Relaxed structures from a DFT study of Sn at the coherent interface of Cu(111) with two sheets of h-BN

They can include metastable forms and reference structures, such as a clean host or a free molecule. Learned potentials proposed many of the starting structures, and made any amorphous part.

A slab (B24Cu84N24Sn), relaxed in r2SCAN+rVV10 with the first 36 atoms held:
133
Lattice="7.5523 4.3603 0 -7.5523 4.3603 0 0 0 31.69" pbc="T T F"
B -1.234 2.165 9.799
B 1.283 2.165 9.799
N -2.493 2.891 9.792
N 0.024 2.891 9.792
N 2.542 2.891 9.792
B -5.011 4.345 9.799
B -2.493 4.345 9.799
B 0.024 4.345 9.799
B 2.542 4.345 9.799
B 5.059 4.345 9.799
N -6.269 5.071 9.792
N -3.752 5.072 9.792
N -1.234 5.072 9.792
N 1.283 5.072 9.792
N 3.801 5.072 9.792
N 6.318 5.072 9.792
B -3.752 6.525 9.799
B -1.234 6.525 9.799
B 1.283 6.525 9.799
B 3.801 6.525 9.799
N -2.493 7.251 9.792
N 0.024 7.252 9.792
N 2.542 7.252 9.792
B 0.024 8.705 9.799
Cu -2.493 2.891 12.914
Cu 0.024 2.891 12.914
Cu 2.542 2.891 12.914
Cu -6.269 5.071 12.914
Cu -3.752 5.072 12.914
Cu -1.234 5.072 12.914
Cu 1.283 5.072 12.914
Cu 3.801 5.072 12.914
Cu 6.318 5.072 12.914
Cu -2.493 7.251 12.914
Cu 0.024 7.252 12.914
Cu 2.542 7.252 12.914
Sn -1.237 2.166 3.829
N -1.237 2.166 6.376
N 1.284 2.166 6.517
B -2.515 2.904 6.466
B 0.04 2.904 6.466
B 2.542 2.894 6.527
N -5.014 4.347 6.521
N -2.497 4.35 6.517
N 0.023 4.35 6.517
N 2.539 4.347 6.521
N 5.054 4.343 6.516
B -6.27 5.072 6.519
B -3.757 5.076 6.527
B -1.237 5.076 6.519
B 1.283 5.076 6.527
B 3.795 5.072 6.519
B 6.315 5.051 6.466
N -3.755 6.527 6.529
N -1.237 6.526 6.521
N 1.28 6.527 6.529
N 3.794 6.526 6.516
B -2.497 7.25 6.527
B 0.022 7.25 6.527
B 2.535 7.254 6.527
N 0.023 8.704 6.517
Cu -1.234 2.165 14.95
Cu 1.283 2.165 14.949
Cu -5.011 4.345 14.949
Cu -2.493 4.345 14.949
Cu 0.024 4.345 14.949
Cu 2.542 4.345 14.949
Cu 5.059 4.345 14.949
Cu -3.752 6.525 14.949
Cu -1.234 6.525 14.949
Cu 1.283 6.525 14.949
Cu 3.8 6.525 14.949
Cu 0.024 8.705 14.949
Cu -2.488 1.441 17
Cu 0.03 1.441 17
Cu -6.264 3.621 17
Cu -3.747 3.621 17
Cu -1.229 3.621 17
Cu 1.288 3.621 17
Cu 3.806 3.621 17
Cu -5.005 5.801 17
Cu -2.488 5.801 17
Cu 0.03 5.801 17
Cu 2.547 5.801 17
Cu -1.229 7.981 17
Cu -1.231 0.713 19.057
Cu -5.007 2.893 19.057
Cu -2.49 2.893 19.057
Cu 0.028 2.893 19.057
Cu 2.545 2.893 19.057
Cu -6.266 5.073 19.057
Cu -3.748 5.073 19.057
Cu -1.231 5.073 19.057
Cu 1.286 5.073 19.057
Cu 3.804 5.073 19.057
Cu -2.49 7.254 19.057
Cu 0.028 7.254 19.057
Cu -3.748 2.167 21.114
Cu -1.231 2.167 21.114
Cu 1.287 2.167 21.114
Cu -7.524 4.347 21.114
Cu -5.007 4.347 21.114
Cu -2.49 4.347 21.114
Cu 0.028 4.347 21.114
Cu 2.545 4.347 21.114
Cu 5.063 4.347 21.114
Cu -3.748 6.527 21.114
Cu -1.231 6.527 21.114
Cu 1.287 6.527 21.114
Cu -2.484 1.443 23.166
Cu 0.033 1.443 23.166
Cu -6.261 3.623 23.166
Cu -3.743 3.623 23.166
Cu -1.226 3.623 23.166
Cu 1.292 3.623 23.166
Cu 3.809 3.623 23.166
Cu -5.002 5.803 23.166
Cu -2.484 5.803 23.166
Cu 0.033 5.803 23.166
Cu 2.55 5.803 23.166
Cu -1.226 7.983 23.166
Cu -1.226 0.716 25.204
Cu -5.003 2.896 25.204
Cu -2.485 2.896 25.204
Cu 0.032 2.896 25.204
Cu 2.55 2.896 25.204
Cu -6.261 5.076 25.204
Cu -3.744 5.076 25.204
Cu -1.226 5.076 25.204
Cu 1.291 5.076 25.204
Cu 3.808 5.076 25.204
Cu -2.485 7.256 25.204
Cu 0.032 7.256 25.204

A slab (B24Cu84N24Sn, net moment 1.9 μB), relaxed in r2SCAN+rVV10 with the first 36 atoms held:
133
Lattice="7.5523 4.3603 0 -7.5523 4.3603 0 0 0 31.69" pbc="T T F"
B -1.234 2.165 9.799
B 1.283 2.165 9.799
N -2.493 2.891 9.792
N 0.024 2.891 9.792
N 2.542 2.891 9.792
B -5.011 4.345 9.799
B -2.493 4.345 9.799
B 0.024 4.345 9.799
B 2.542 4.345 9.799
B 5.059 4.345 9.799
N -6.269 5.071 9.792
N -3.752 5.072 9.792
N -1.234 5.072 9.792
N 1.283 5.072 9.792
N 3.801 5.072 9.792
N 6.318 5.072 9.792
B -3.752 6.525 9.799
B -1.234 6.525 9.799
B 1.283 6.525 9.799
B 3.801 6.525 9.799
N -2.493 7.251 9.792
N 0.024 7.252 9.792
N 2.542 7.252 9.792
B 0.024 8.705 9.799
Cu -2.493 2.891 12.914
Cu 0.024 2.891 12.914
Cu 2.542 2.891 12.914
Cu -6.269 5.071 12.914
Cu -3.752 5.072 12.914
Cu -1.234 5.072 12.914
Cu 1.283 5.072 12.914
Cu 3.801 5.072 12.914
Cu 6.318 5.072 12.914
Cu -2.493 7.251 12.914
Cu 0.024 7.252 12.914
Cu 2.542 7.252 12.914
Sn -1.227 2.165 3.745
N -1.226 2.165 6.378
N -3.746 2.165 6.515
N 1.294 2.165 6.515
B -5.005 2.893 6.524
B -2.501 2.901 6.468
B 0.049 2.901 6.468
B 2.553 2.893 6.523
N -7.518 4.343 6.515
N -5.003 4.346 6.519
N -2.486 4.347 6.515
N 0.034 4.347 6.515
N 2.551 4.346 6.519
N 5.066 4.343 6.515
B -6.259 5.071 6.515
B -3.746 5.074 6.523
B -1.226 5.074 6.515
B 1.294 5.074 6.523
B 3.807 5.071 6.515
B 6.326 5.053 6.468
N -3.744 6.525 6.527
N -1.226 6.525 6.519
N 1.291 6.525 6.527
B -2.485 7.249 6.523
B 0.033 7.249 6.523
Cu -1.234 2.165 14.949
Cu 1.283 2.165 14.949
Cu -5.011 4.345 14.949
Cu -2.493 4.345 14.949
Cu 0.024 4.345 14.949
Cu 2.542 4.345 14.949
Cu 5.059 4.345 14.949
Cu -3.752 6.525 14.949
Cu -1.234 6.525 14.949
Cu 1.283 6.525 14.949
Cu 3.8 6.525 14.949
Cu 0.024 8.705 14.949
Cu -2.488 1.441 17
Cu 0.03 1.441 17
Cu -6.264 3.621 17
Cu -3.746 3.621 17
Cu -1.229 3.621 17
Cu 1.288 3.621 17
Cu 3.806 3.621 17
Cu -5.005 5.802 17
Cu -2.488 5.802 17
Cu 0.03 5.802 17
Cu 2.547 5.802 17
Cu -1.229 7.982 17
Cu -1.231 0.714 19.056
Cu -5.007 2.894 19.056
Cu -2.489 2.894 19.056
Cu 0.028 2.894 19.056
Cu 2.545 2.894 19.056
Cu -6.266 5.074 19.056
Cu -3.748 5.074 19.056
Cu -1.231 5.074 19.056
Cu 1.287 5.074 19.056
Cu 3.804 5.074 19.056
Cu -2.49 7.254 19.056
Cu 0.028 7.254 19.056
Cu -3.748 2.167 21.114
Cu -1.23 2.167 21.114
Cu 1.287 2.167 21.114
Cu -7.524 4.347 21.114
Cu -5.007 4.347 21.114
Cu -2.489 4.347 21.114
Cu 0.028 4.347 21.114
Cu 2.546 4.347 21.114
Cu 5.063 4.347 21.114
Cu -3.748 6.527 21.114
Cu -1.231 6.527 21.114
Cu 1.287 6.527 21.114
Cu -2.484 1.443 23.165
Cu 0.033 1.443 23.165
Cu -6.26 3.623 23.165
Cu -3.743 3.624 23.165
Cu -1.225 3.624 23.165
Cu 1.292 3.624 23.165
Cu 3.809 3.623 23.165
Cu -5.002 5.804 23.165
Cu -2.484 5.804 23.165
Cu 0.033 5.804 23.165
Cu 2.551 5.804 23.165
Cu -1.225 7.984 23.165
Cu -1.226 0.716 25.203
Cu -5.002 2.896 25.203
Cu -2.485 2.896 25.203
Cu 0.033 2.896 25.203
Cu 2.55 2.896 25.203
Cu -6.261 5.077 25.203
Cu -3.744 5.077 25.203
Cu -1.226 5.077 25.203
Cu 1.291 5.077 25.203
Cu 3.809 5.077 25.203
Cu -2.485 7.257 25.203
Cu 0.033 7.257 25.203
